Relaxed structures from a DFT study of F on N's site in a stack of monoclinic HfO2(010) between TiN(001) electrodes

They can include metastable forms and reference structures, such as a clean host or a free molecule. Learned potentials proposed many of the starting structures, and made any amorphous part.

A periodic cell (FHf56N59O112Ti60), relaxed in r2SCAN:
288
Lattice="10.59 0 0 3.6134 10.0883 0 0.1023 0.1834 29.9502" pbc="T T T"
Ti 3.293 1.366 0.024
Ti 8.03 4.885 0.029
N 5.955 5.282 0.02
Ti 3.884 5.784 0
N 12.418 6.137 0.018
Ti 6.275 7.393 0.022
Ti 8.643 9.073 0.014
N 6.575 9.461 0.015
N 9.409 0.23 0.059
Ti 7.374 0.638 0.051
N 5.304 1.074 0.083
Ti 9.693 2.339 0.068
Ti 5.708 3.16 0.056
Ti 1.472 4.092 0.066
N 10.707 8.649 0.062
Ti 4.478 9.823 0.068
Ti 12.693 8.231 0.158
Ti 9.423 0.259 2.144
N 7.374 0.663 2.135
N 3.261 1.49 2.085
Ti 1.205 1.91 2.088
N 9.742 2.351 2.117
Ti 7.691 2.777 2.12
N 5.634 3.183 2.107
Ti 3.579 3.613 2.063
N 1.52 4.016 2.111
Ti 10.063 4.461 2.106
N 8.002 4.868 2.103
Ti 5.95 5.29 2.105
N 3.892 5.699 2.094
Ti 12.415 6.106 2.134
N 10.367 6.547 2.121
Ti 8.314 6.961 2.102
N 6.267 7.372 2.1
Ti 4.218 7.781 2.089
N 12.734 8.223 2.126
N 8.62 9.06 2.127
Ti 6.58 9.467 2.123
N 4.509 9.894 2.114
Ti 5.313 1.067 2.172
Ti 10.656 8.64 2.165
N 9.434 0.236 4.231
N 5.32 1.079 4.242
Ti 3.245 1.506 4.224
N 1.204 1.92 4.193
Ti 9.746 2.349 4.226
N 7.686 2.768 4.238
Ti 5.627 3.207 4.206
N 3.574 3.599 4.215
Ti 1.52 4.022 4.205
N 10.057 4.447 4.24
Ti 8.005 4.861 4.231
N 5.944 5.281 4.226
Ti 3.891 5.689 4.231
N 12.423 6.12 4.24
N 8.315 6.954 4.244
Ti 6.254 7.369 4.237
N 4.201 7.792 4.206
Ti 12.736 8.221 4.236
N 6.564 9.476 4.24
Ti 4.511 9.894 4.21
Ti 7.393 0.661 4.26
Ti 10.364 6.54 4.258
N 10.679 8.643 4.266
Ti 8.623 9.031 4.253
Ti 5.317 1.101 6.209
Ti 9.431 0.241 6.325
N 3.27 1.492 6.348
Ti 1.223 1.926 6.276
N 9.74 2.343 6.314
Ti 3.579 3.581 6.349
N 1.524 4.019 6.327
N 7.992 4.851 6.346
Ti 5.932 5.246 6.346
N 3.889 5.692 6.328
N 10.369 6.54 6.348
N 6.253 7.369 6.33
Ti 4.202 7.789 6.309
N 12.738 8.23 6.324
N 4.516 9.898 6.309
N 7.366 0.669 6.379
Ti 7.649 2.753 6.356
N 5.619 3.164 6.402
Ti 10.052 4.441 6.387
Ti 12.426 6.126 6.357
Ti 8.321 6.966 6.396
Ti 10.666 8.657 6.402
N 8.622 9.08 6.355
Ti 6.586 9.487 6.367
Ti 7.596 0.73 8.437
Ti 3.065 1.574 8.403
N 1.207 1.928 8.383
Ti 9.817 2.324 8.367
Ti 1.534 4.031 8.392
Ti 7.985 4.819 8.403
Ti 3.874 5.694 8.393
Ti 10.411 6.521 8.385
Ti 6.18 7.304 8.383
N 4.201 7.798 8.399
Ti 12.798 8.245 8.368
Ti 8.586 8.898 8.389
Ti 4.467 9.885 8.368
N 9.479 0.241 8.498
F 5.337 1.041 8.525
N 7.633 2.754 8.458
N 3.545 3.567 8.493
N 6.588 9.471 8.529
Ti 5.601 3.362 8.626
N 10.052 4.432 8.58
N 5.926 5.27 8.588
N 12.433 6.158 8.558
N 8.33 6.919 8.555
N 10.658 8.714 8.562
O 3.251 1.33 10.417
O 7.712 0.632 10.548
O 9.929 2.251 10.482
O 3.84 5.62 10.507
O 6.384 7.305 10.52
O 4.517 9.892 10.466
O 5.254 3.356 10.618
O 12.097 4.242 10.614
O 7.981 4.912 10.609
O 12.656 8.344 10.572
O 10.441 6.577 10.696
Hf 8.338 6.884 10.749
Hf 10.655 8.93 10.712
O 8.584 8.973 10.681
Hf 6.426 9.489 10.729
Hf 10.001 4.148 10.771
Hf 12.625 6.299 10.873
Hf 9.707 0.336 11.166
Hf 5.705 5.253 11.283
Hf 3.226 3.06 11.353
O 5.233 6.676 12.616
O 1.69 2.649 12.689
O 9.716 4.204 12.81
O 4.125 4.269 12.825
O 10.984 9.01 12.794
O 6.303 9.339 12.815
O 9.326 1.399 12.926
O 4.21 1.717 12.87
O 6.754 4.303 12.906
O 12.574 6.17 12.869
O 8.523 6.824 12.872
O 3.342 9.124 12.863
Hf 10.749 2.726 13.848
Hf 4.816 8.086 13.791
Hf 5.447 3.028 13.872
Hf 9.913 7.833 14.007
Hf 8.249 5.018 14.139
Hf 3.755 0.287 14.243
Hf 2.91 5.196 14.307
Hf 12.703 9.976 14.295
O 5.571 1.194 14.884
O 9.988 6.118 14.932
O 10.763 1.042 14.987
O 4.497 6.279 15.027
O 1.513 3.817 15.219
O 8.596 8.851 15.154
O 4.219 3.733 15.392
O 9.445 3.712 15.377
O 6.841 3.766 15.353
O 11.254 8.749 15.384
O 5.995 8.883 15.353
O 3.33 8.729 15.47
O 7.305 6.258 15.59
O 8.181 1.146 15.719
O 2.826 1.258 15.672
O 12.578 6.213 15.816
Hf 6.466 0.158 16.395
Hf 10.893 5.115 16.438
Hf 5.601 5.203 16.381
Hf 4.736 10.168 16.479
Hf 8.177 2.884 16.848
Hf 7.326 7.924 16.811
Hf 2.883 2.922 16.875
Hf 12.628 7.91 16.922
O 6.445 1.84 17.52
O 1.157 1.858 17.514
O 5.64 6.905 17.516
O 10.873 6.862 17.546
O 8.759 9.302 17.78
O 4.317 4.304 17.884
O 9.602 4.265 17.896
O 3.473 9.328 17.946
O 1.669 4.285 17.959
O 6.957 4.295 17.962
O 6.133 9.335 17.965
O 11.4 9.329 17.997
O 3.805 1.85 18.315
O 8.243 6.874 18.311
O 9.077 1.83 18.353
O 2.964 6.878 18.385
Hf 5.547 2.922 19.01
Hf 10.816 2.892 19.022
Hf 4.702 7.931 19.039
Hf 9.963 7.937 19
Hf 8.24 5.13 19.445
Hf 7.403 10.202 19.43
Hf 2.964 5.141 19.466
Hf 12.678 10.195 19.463
O 5.537 1.166 20.1
O 10.813 1.16 20.093
O 4.701 6.188 20.104
O 9.97 6.207 20.114
O 6.834 3.747 20.478
O 1.534 3.762 20.46
O 5.964 8.822 20.465
O 8.609 8.819 20.532
O 11.25 8.801 20.502
O 9.467 3.743 20.558
O 4.191 3.757 20.574
O 3.322 8.805 20.569
O 2.889 1.158 20.906
O 7.308 6.208 20.892
O 8.172 1.153 20.976
O 12.653 6.205 20.95
Hf 1.126 0.156 21.595
Hf 5.623 5.144 21.612
Hf 10.901 5.149 21.579
Hf 10.044 10.22 21.616
Hf 7.318 7.923 21.998
Hf 12.632 7.946 22.034
Hf 2.905 2.855 22.052
Hf 8.233 2.861 22.116
O 1.163 1.875 22.682
O 10.934 6.84 22.746
O 5.583 6.892 22.703
O 6.466 1.805 22.823
O 9.614 4.351 23.029
O 1.754 4.267 23.098
O 4.324 4.289 23.11
O 6.949 4.255 23.106
O 6.129 9.347 23.073
O 8.734 9.347 23.085
O 11.41 9.314 23.124
O 3.452 9.407 23.058
O 8.255 6.865 23.432
O 9.277 1.837 23.548
O 3.742 1.836 23.605
O 2.954 6.97 23.591
Hf 10.888 3.056 24.217
Hf 9.944 7.908 24.171
Hf 4.712 8.113 24.171
Hf 5.468 2.906 24.278
Hf 3.006 5.218 24.554
Hf 8.175 5.158 24.604
Hf 7.345 10.077 24.635
Hf 12.622 10.111 24.66
O 5.203 1.252 25.529
O 11.862 4.802 25.464
O 4.729 6.555 25.527
O 0.913 1.838 25.634
O 9.375 3.782 25.627
O 6.8 3.915 25.607
O 9.621 6.354 25.58
O 8.56 8.72 25.594
O 11.153 8.882 25.572
O 5.868 9.068 25.615
O 4.139 3.957 25.72
O 3.301 8.866 25.694
O 7.978 1.35 25.771
Hf 10.003 10.149 26.628
Hf 6.031 5.43 26.919
Hf 10.523 4.861 27.054
Hf 7.91 2.861 27.225
Hf 8.492 7.27 27.241
Hf 4.554 8.118 27.238
Hf 1.161 1.82 27.626
O 8.128 5.061 27.729
O 3.186 1.807 27.8
Hf 3.715 3.738 27.779
O 4.117 5.916 27.845
O 6.43 7.357 27.752
O 9.875 2.792 27.881
O 5.833 3.509 27.89
O 1.64 4.028 27.878
O 10.384 6.652 27.927
O 4.5 9.983 27.934
O 8.902 9.159 27.985
O 7.323 1.077 28.061
N 4.278 7.984 29.745
N 1.287 2.055 29.891
N 7.804 2.965 29.895
N 3.687 3.778 29.889
N 10.162 4.644 29.935
Ti 10.497 6.748 29.946
N 8.414 7.15 29.864

A periodic cell (FHf56N59O112Ti60), relaxed in r2SCAN:
288
Lattice="10.59 0 0 3.6134 10.0883 0 0.1023 0.1834 29.9502" pbc="T T T"
Ti 7.381 0.644 0.046
Ti 3.292 1.37 0.021
Ti 8.031 4.886 0.024
N 5.959 5.287 0.014
N 12.421 6.143 0.017
Ti 6.282 7.396 0.019
Ti 8.648 9.08 0.006
N 6.58 9.464 0.009
N 9.412 0.233 0.055
N 5.307 1.075 0.073
Ti 9.699 2.346 0.067
Ti 5.708 3.164 0.052
Ti 1.479 4.098 0.062
N 10.71 8.654 0.062
Ti 4.48 9.825 0.065
Ti 12.696 8.236 0.157
Ti 9.43 0.265 2.144
N 7.376 0.668 2.133
N 3.266 1.495 2.081
Ti 1.206 1.917 2.086
N 9.745 2.358 2.113
Ti 7.697 2.781 2.114
N 5.64 3.187 2.102
Ti 3.582 3.617 2.064
N 1.524 4.021 2.107
Ti 10.067 4.467 2.105
N 8.007 4.872 2.1
Ti 5.954 5.296 2.102
N 3.896 5.704 2.091
Ti 12.421 6.109 2.134
N 10.373 6.552 2.118
Ti 8.317 6.964 2.107
N 6.271 7.378 2.099
Ti 4.224 7.786 2.09
N 12.738 8.228 2.123
N 8.623 9.066 2.127
Ti 6.584 9.472 2.114
N 4.514 9.899 2.11
Ti 5.317 1.073 2.153
Ti 10.659 8.647 2.165
N 9.436 0.245 4.226
N 5.321 1.084 4.237
Ti 3.257 1.508 4.216
N 1.209 1.926 4.19
Ti 9.744 2.352 4.215
N 7.689 2.773 4.235
Ti 5.63 3.202 4.198
N 3.58 3.605 4.21
Ti 1.524 4.029 4.203
N 10.06 4.452 4.238
Ti 8.007 4.866 4.235
N 5.949 5.288 4.223
Ti 3.9 5.7 4.23
N 12.43 6.128 4.239
N 8.32 6.963 4.239
Ti 6.263 7.384 4.239
N 4.208 7.801 4.204
Ti 12.742 8.232 4.236
N 6.57 9.485 4.234
Ti 4.524 9.898 4.203
Ti 7.381 0.669 4.263
Ti 10.369 6.547 4.263
N 10.684 8.651 4.261
Ti 8.628 9.058 4.265
Ti 9.433 0.242 6.314
Ti 5.318 1.138 6.267
N 3.263 1.51 6.321
Ti 1.232 1.933 6.27
N 9.744 2.348 6.32
Ti 3.583 3.595 6.335
N 1.528 4.027 6.328
N 7.998 4.859 6.348
Ti 5.939 5.241 6.342
N 3.894 5.701 6.335
N 10.376 6.547 6.35
N 6.261 7.376 6.334
Ti 4.202 7.797 6.308
N 12.746 8.236 6.327
N 8.628 9.071 6.344
N 4.518 9.907 6.309
N 7.379 0.684 6.365
Ti 7.657 2.778 6.352
N 5.622 3.187 6.375
Ti 10.057 4.45 6.382
Ti 12.425 6.137 6.355
Ti 8.332 6.944 6.365
Ti 10.685 8.66 6.378
Ti 6.584 9.501 6.367
N 1.221 1.931 8.348
Ti 8.624 9.036 8.327
N 9.469 0.256 8.444
Ti 7.504 0.757 8.435
Ti 3.119 1.558 8.397
Ti 9.802 2.319 8.374
Ti 1.547 4.018 8.392
Ti 7.97 4.79 8.408
Ti 3.882 5.698 8.404
Ti 10.414 6.526 8.383
Ti 6.203 7.354 8.383
N 4.208 7.806 8.396
Ti 12.805 8.272 8.375
Ti 4.514 9.896 8.376
N 7.639 2.752 8.472
N 3.546 3.579 8.489
Ti 5.58 3.323 8.635
N 10.058 4.437 8.58
N 5.928 5.272 8.555
N 12.437 6.171 8.555
N 8.352 6.986 8.55
N 10.689 8.667 8.563
N 6.617 9.483 8.551
F 5.705 0.519 9.545
O 3.221 1.339 10.419
O 4.547 9.855 10.446
O 9.999 2.245 10.477
O 3.841 5.662 10.509
O 6.39 7.299 10.499
O 7.862 0.682 10.588
O 5.241 3.366 10.608
O 12.107 4.255 10.607
O 7.982 4.898 10.597
O 12.609 8.372 10.571
O 10.438 6.566 10.686
Hf 10.591 9.08 10.724
Hf 10.013 4.139 10.782
Hf 8.358 6.877 10.753
Hf 6.465 9.485 10.779
Hf 12.608 6.339 10.879
O 8.547 8.883 11.074
Hf 9.763 0.317 11.198
Hf 5.705 5.261 11.285
Hf 3.216 3.068 11.357
O 5.286 6.675 12.634
O 1.694 2.677 12.705
O 9.719 4.182 12.812
O 4.128 4.276 12.821
O 11.007 9.023 12.801
O 6.238 9.37 12.843
O 9.352 1.389 12.942
O 4.199 1.714 12.87
O 6.755 4.276 12.899
O 12.572 6.171 12.872
O 8.515 6.74 12.89
O 3.34 9.094 12.871
Hf 4.809 8.069 13.811
Hf 10.748 2.713 13.865
Hf 5.443 3.019 13.869
Hf 9.9 7.82 13.97
Hf 8.246 5.003 14.133
Hf 3.748 0.281 14.243
Hf 2.897 5.177 14.308
Hf 12.692 9.955 14.294
O 5.57 1.183 14.879
O 9.985 6.123 14.94
O 10.765 1.024 14.997
O 4.485 6.26 15.026
O 8.587 8.833 15.13
O 1.508 3.804 15.235
O 4.21 3.719 15.39
O 6.831 3.749 15.356
O 9.445 3.701 15.381
O 11.24 8.728 15.38
O 5.99 8.865 15.366
O 3.321 8.714 15.475
O 7.297 6.238 15.595
O 8.178 1.13 15.717
O 2.827 1.243 15.68
O 12.573 6.2 15.819
Hf 6.461 0.142 16.384
Hf 10.884 5.11 16.438
Hf 5.595 5.188 16.38
Hf 4.732 10.156 16.485
Hf 8.171 2.871 16.845
Hf 7.322 7.907 16.806
Hf 2.878 2.913 16.876
Hf 12.619 7.897 16.922
O 1.156 1.845 17.521
O 6.441 1.824 17.518
O 5.636 6.891 17.517
O 10.871 6.849 17.555
O 8.754 9.288 17.771
O 4.312 4.292 17.885
O 9.596 4.255 17.898
O 3.468 9.317 17.95
O 1.664 4.274 17.964
O 6.952 4.281 17.963
O 6.131 9.32 17.97
O 11.395 9.318 17.997
O 3.803 1.838 18.317
O 8.239 6.862 18.313
O 9.074 1.82 18.352
O 2.961 6.867 18.385
Hf 5.545 2.908 19.006
Hf 10.812 2.883 19.02
Hf 4.699 7.92 19.037
Hf 9.958 7.928 18.997
Hf 8.237 5.119 19.443
Hf 7.399 10.191 19.427
Hf 2.961 5.131 19.464
Hf 12.675 10.185 19.46
O 5.535 1.155 20.099
O 10.808 1.152 20.095
O 4.698 6.178 20.105
O 9.965 6.199 20.117
O 6.831 3.736 20.479
O 1.531 3.753 20.463
O 5.959 8.812 20.467
O 8.606 8.81 20.531
O 11.247 8.791 20.502
O 4.188 3.746 20.573
O 9.464 3.734 20.56
O 3.319 8.797 20.569
O 2.886 1.148 20.905
O 7.305 6.198 20.892
O 8.169 1.145 20.975
O 12.649 6.197 20.95
Hf 1.122 0.147 21.592
Hf 5.62 5.134 21.608
Hf 10.898 5.143 21.576
Hf 10.041 10.212 21.612
Hf 2.903 2.847 22.048
Hf 7.315 7.914 21.995
Hf 12.629 7.938 22.031
Hf 8.23 2.853 22.112
O 1.162 1.866 22.683
O 10.934 6.832 22.747
O 5.582 6.883 22.703
O 6.464 1.797 22.823
O 9.612 4.345 23.029
O 6.947 4.247 23.105
O 1.753 4.259 23.097
O 4.322 4.282 23.108
O 6.128 9.339 23.073
O 8.733 9.341 23.083
O 11.41 9.307 23.123
O 3.45 9.4 23.057
O 8.255 6.86 23.431
O 9.276 1.83 23.545
O 3.742 1.83 23.604
O 2.954 6.964 23.591
Hf 10.886 3.048 24.212
Hf 9.945 7.905 24.167
Hf 4.712 8.106 24.166
Hf 5.468 2.901 24.273
Hf 3.003 5.212 24.548
Hf 8.176 5.152 24.598
Hf 7.345 10.072 24.631
Hf 12.623 10.106 24.656
O 5.203 1.248 25.527
O 11.862 4.796 25.462
O 4.735 6.553 25.526
O 0.905 1.83 25.632
O 9.375 3.777 25.626
O 6.799 3.916 25.605
O 9.622 6.349 25.578
O 8.561 8.717 25.592
O 11.154 8.878 25.571
O 5.867 9.064 25.614
O 4.138 3.956 25.718
O 3.301 8.862 25.692
O 7.978 1.348 25.767
Hf 10.005 10.148 26.623
Hf 6.033 5.43 26.918
Hf 10.524 4.859 27.049
Hf 7.912 2.86 27.22
Hf 8.495 7.269 27.234
Hf 4.56 8.121 27.228
Hf 1.161 1.82 27.621
O 8.132 5.062 27.729
O 3.186 1.809 27.794
Hf 3.718 3.738 27.773
O 4.12 5.919 27.846
O 6.435 7.359 27.751
O 9.878 2.794 27.88
O 5.836 3.509 27.886
O 1.642 4.03 27.877
O 10.386 6.652 27.925
O 4.501 9.984 27.933
O 8.905 9.157 27.982
O 7.328 1.077 28.058
N 4.283 7.988 29.751
N 1.29 2.058 29.886
N 7.806 2.969 29.892
N 3.691 3.783 29.886
N 10.166 4.648 29.934
Ti 3.992 5.972 29.945
Ti 10.5 6.751 29.94
N 8.419 7.154 29.868

A periodic cell (FHf56N59O112Ti60), relaxed in r2SCAN:
288
Lattice="10.59 0 0 3.6134 10.0883 0 0.1023 0.1834 29.9502" pbc="T T T"
Ti 7.383 0.646 0.046
Ti 3.294 1.371 0.02
Ti 8.033 4.887 0.023
N 5.961 5.289 0.014
N 12.423 6.144 0.017
Ti 6.284 7.398 0.019
Ti 8.65 9.081 0.005
N 6.582 9.465 0.009
N 9.414 0.234 0.054
N 5.309 1.076 0.073
Ti 9.701 2.348 0.067
Ti 5.709 3.166 0.051
Ti 1.481 4.1 0.061
N 10.712 8.655 0.062
Ti 4.481 9.827 0.065
Ti 12.698 8.238 0.157
Ti 9.432 0.267 2.143
N 7.378 0.67 2.132
N 3.268 1.497 2.08
Ti 1.208 1.919 2.085
N 9.747 2.36 2.113
Ti 7.699 2.782 2.114
N 5.642 3.189 2.101
Ti 3.584 3.619 2.064
N 1.526 4.023 2.107
Ti 10.069 4.468 2.105
N 8.008 4.873 2.1
Ti 5.955 5.298 2.102
N 3.898 5.706 2.09
Ti 12.423 6.111 2.133
N 10.374 6.554 2.117
Ti 8.318 6.966 2.106
N 6.273 7.38 2.098
Ti 4.226 7.788 2.09
N 12.739 8.23 2.123
N 8.625 9.068 2.125
Ti 6.585 9.474 2.114
N 4.516 9.901 2.11
Ti 5.319 1.074 2.153
Ti 10.661 8.649 2.165
N 9.438 0.247 4.226
N 5.323 1.086 4.236
Ti 3.259 1.51 4.216
N 1.211 1.928 4.19
Ti 9.745 2.354 4.215
N 7.691 2.775 4.234
Ti 5.633 3.203 4.198
N 3.582 3.607 4.21
Ti 1.526 4.031 4.203
N 10.062 4.453 4.237
Ti 8.008 4.869 4.234
N 5.951 5.29 4.223
Ti 3.902 5.702 4.23
N 12.432 6.13 4.239
N 8.322 6.966 4.238
Ti 6.265 7.386 4.238
N 4.21 7.804 4.204
Ti 12.743 8.234 4.235
N 6.572 9.488 4.233
Ti 4.526 9.901 4.202
Ti 7.382 0.671 4.261
Ti 10.371 6.548 4.262
N 10.685 8.653 4.26
Ti 8.63 9.061 4.263
Ti 9.435 0.245 6.315
Ti 5.321 1.144 6.269
N 3.265 1.513 6.32
Ti 1.233 1.936 6.27
N 9.745 2.35 6.321
Ti 3.584 3.598 6.334
N 1.529 4.029 6.328
N 8 4.861 6.347
Ti 5.941 5.244 6.341
N 3.896 5.704 6.334
N 10.378 6.549 6.349
N 6.263 7.379 6.333
Ti 4.204 7.8 6.307
N 12.749 8.238 6.327
N 8.63 9.073 6.341
N 4.519 9.91 6.308
N 7.382 0.687 6.364
Ti 7.66 2.781 6.352
N 5.624 3.191 6.375
Ti 10.058 4.451 6.381
Ti 12.427 6.139 6.355
Ti 8.334 6.943 6.364
Ti 10.69 8.661 6.375
Ti 6.583 9.504 6.364
N 1.222 1.934 8.348
Ti 8.628 9.04 8.314
N 9.47 0.258 8.444
Ti 7.499 0.756 8.438
Ti 3.124 1.56 8.396
Ti 9.801 2.32 8.375
Ti 1.549 4.019 8.392
Ti 7.972 4.797 8.41
Ti 3.885 5.7 8.405
Ti 10.416 6.529 8.383
Ti 6.205 7.359 8.383
N 4.21 7.81 8.395
Ti 12.806 8.276 8.376
Ti 4.52 9.898 8.377
N 7.639 2.754 8.471
N 3.548 3.583 8.485
N 8.354 6.989 8.55
Ti 5.582 3.325 8.633
N 10.059 4.439 8.581
N 5.931 5.276 8.553
N 12.439 6.173 8.555
N 10.692 8.668 8.56
N 6.622 9.486 8.552
F 5.703 0.489 9.572
O 3.225 1.342 10.416
O 4.552 9.858 10.446
O 9.998 2.246 10.477
O 3.844 5.665 10.509
O 6.392 7.306 10.497
O 7.863 0.68 10.588
O 5.242 3.367 10.604
O 12.107 4.257 10.605
O 7.982 4.903 10.598
O 12.61 8.373 10.568
O 10.44 6.572 10.686
Hf 8.359 6.886 10.749
Hf 10.587 9.079 10.728
Hf 10.013 4.14 10.783
Hf 6.471 9.49 10.783
Hf 12.611 6.341 10.878
O 8.55 8.88 11.141
Hf 9.764 0.315 11.196
Hf 5.711 5.26 11.285
Hf 3.216 3.068 11.361
O 5.294 6.673 12.634
O 1.693 2.679 12.705
O 9.719 4.179 12.812
O 4.129 4.276 12.821
O 11.02 9.023 12.806
O 6.226 9.375 12.844
O 9.352 1.386 12.94
O 4.195 1.714 12.869
O 6.755 4.268 12.897
O 12.575 6.169 12.87
O 8.513 6.725 12.892
O 3.339 9.091 12.867
Hf 4.806 8.066 13.809
Hf 10.746 2.709 13.865
Hf 5.442 3.016 13.87
Hf 9.893 7.818 13.962
Hf 8.245 5.001 14.131
Hf 3.745 0.277 14.241
Hf 2.895 5.174 14.308
Hf 12.685 9.948 14.288
O 5.568 1.179 14.876
O 9.983 6.126 14.94
O 10.763 1.021 14.995
O 4.483 6.257 15.025
O 8.583 8.83 15.126
O 1.506 3.802 15.235
O 4.207 3.716 15.39
O 6.828 3.745 15.356
O 9.444 3.699 15.38
O 11.234 8.724 15.38
O 5.987 8.861 15.365
O 3.316 8.711 15.472
O 7.295 6.234 15.596
O 8.176 1.126 15.715
O 2.826 1.24 15.68
O 12.571 6.196 15.819
Hf 6.459 0.139 16.382
Hf 10.882 5.109 16.436
Hf 5.593 5.185 16.379
Hf 4.729 10.154 16.482
Hf 8.169 2.867 16.843
Hf 7.32 7.904 16.804
Hf 2.875 2.91 16.876
Hf 12.616 7.896 16.92
O 1.154 1.843 17.52
O 6.439 1.821 17.517
O 5.634 6.889 17.516
O 10.87 6.846 17.555
O 8.752 9.285 17.769
O 4.31 4.289 17.884
O 9.594 4.253 17.898
O 3.466 9.315 17.948
O 1.662 4.272 17.964
O 6.951 4.278 17.963
O 6.129 9.317 17.969
O 11.393 9.316 17.997
O 3.802 1.836 18.316
O 8.237 6.86 18.313
O 9.072 1.818 18.351
O 2.96 6.866 18.384
Hf 5.544 2.906 19.005
Hf 10.811 2.882 19.019
Hf 4.697 7.918 19.035
Hf 9.956 7.926 18.996
Hf 8.235 5.117 19.442
Hf 7.397 10.189 19.426
Hf 2.959 5.129 19.462
Hf 12.673 10.183 19.459
O 5.534 1.153 20.097
O 10.806 1.15 20.094
O 4.697 6.176 20.104
O 9.964 6.197 20.116
O 6.829 3.734 20.478
O 1.529 3.751 20.462
O 5.958 8.81 20.466
O 8.604 8.809 20.53
O 11.245 8.79 20.502
O 4.187 3.745 20.573
O 9.463 3.733 20.559
O 3.318 8.795 20.568
O 2.885 1.146 20.904
O 7.304 6.196 20.892
O 8.168 1.143 20.974
O 12.649 6.195 20.95
Hf 1.121 0.146 21.59
Hf 5.619 5.133 21.607
Hf 10.896 5.141 21.575
Hf 10.04 10.211 21.611
Hf 2.902 2.845 22.047
Hf 7.314 7.913 21.994
Hf 12.628 7.937 22.03
Hf 8.229 2.852 22.111
O 1.162 1.864 22.682
O 10.933 6.83 22.747
O 5.581 6.882 22.702
O 6.463 1.796 22.822
O 9.612 4.344 23.029
O 6.947 4.246 23.105
O 1.752 4.257 23.097
O 4.322 4.281 23.108
O 6.128 9.338 23.073
O 8.732 9.34 23.083
O 11.408 9.305 23.123
O 3.449 9.399 23.056
O 8.254 6.859 23.431
O 9.276 1.829 23.545
O 3.742 1.829 23.604
O 2.954 6.964 23.591
Hf 10.886 3.047 24.211
Hf 9.944 7.904 24.167
Hf 4.712 8.106 24.164
Hf 5.469 2.901 24.273
Hf 3.003 5.211 24.547
Hf 8.176 5.151 24.596
Hf 7.345 10.072 24.63
Hf 12.621 10.104 24.654
O 5.203 1.248 25.526
O 11.863 4.797 25.462
O 4.736 6.554 25.526
O 0.911 1.833 25.633
O 9.375 3.777 25.627
O 6.8 3.915 25.605
O 9.623 6.349 25.578
O 8.561 8.717 25.592
O 11.153 8.878 25.571
O 5.867 9.063 25.614
O 4.14 3.958 25.718
O 3.301 8.863 25.692
O 7.979 1.347 25.767
Hf 10.006 10.149 26.623
Hf 6.034 5.431 26.916
Hf 10.525 4.86 27.048
Hf 7.914 2.86 27.219
Hf 8.495 7.268 27.234
Hf 4.562 8.123 27.225
Hf 1.164 1.822 27.621
O 8.133 5.062 27.728
O 3.188 1.81 27.795
Hf 3.719 3.739 27.772
O 4.121 5.921 27.846
O 6.436 7.359 27.75
O 9.879 2.795 27.88
O 5.837 3.51 27.886
O 1.644 4.031 27.877
O 10.387 6.652 27.925
O 4.503 9.985 27.933
O 8.906 9.158 27.982
O 7.329 1.077 28.057
N 4.284 7.989 29.751
N 1.292 2.06 29.886
N 7.808 2.971 29.891
N 3.692 3.785 29.886
N 10.168 4.649 29.934
Ti 3.994 5.974 29.944
Ti 10.502 6.752 29.939
N 8.421 7.155 29.868
